Relaxed structures from a DFT study of gaseous CoHCl; name: chlorohydridocobalt

They can include metastable forms and fragments. An ion may have rearranged or come apart. Learned potentials proposed many of the starting structures.

The cation of CoHCl (1 Cl, 1 Co and 1 H atoms, charge +1, triplet), relaxed in ωB97X-D3(BJ):
3
pbc="F F F"
Co -1.327 1 0.408
H 0.8 -0.993 0.187
Cl 0.527 -0.007 -0.595

The anion of CoHCl (1 Cl, 1 Co and 1 H atoms, charge -1, triplet), relaxed in ωB97X-D3(BJ):
3
pbc="F F F"
Co -0.155 0.062 0.122
H -1.347 0.54 1.069
Cl 1.502 -0.601 -1.192
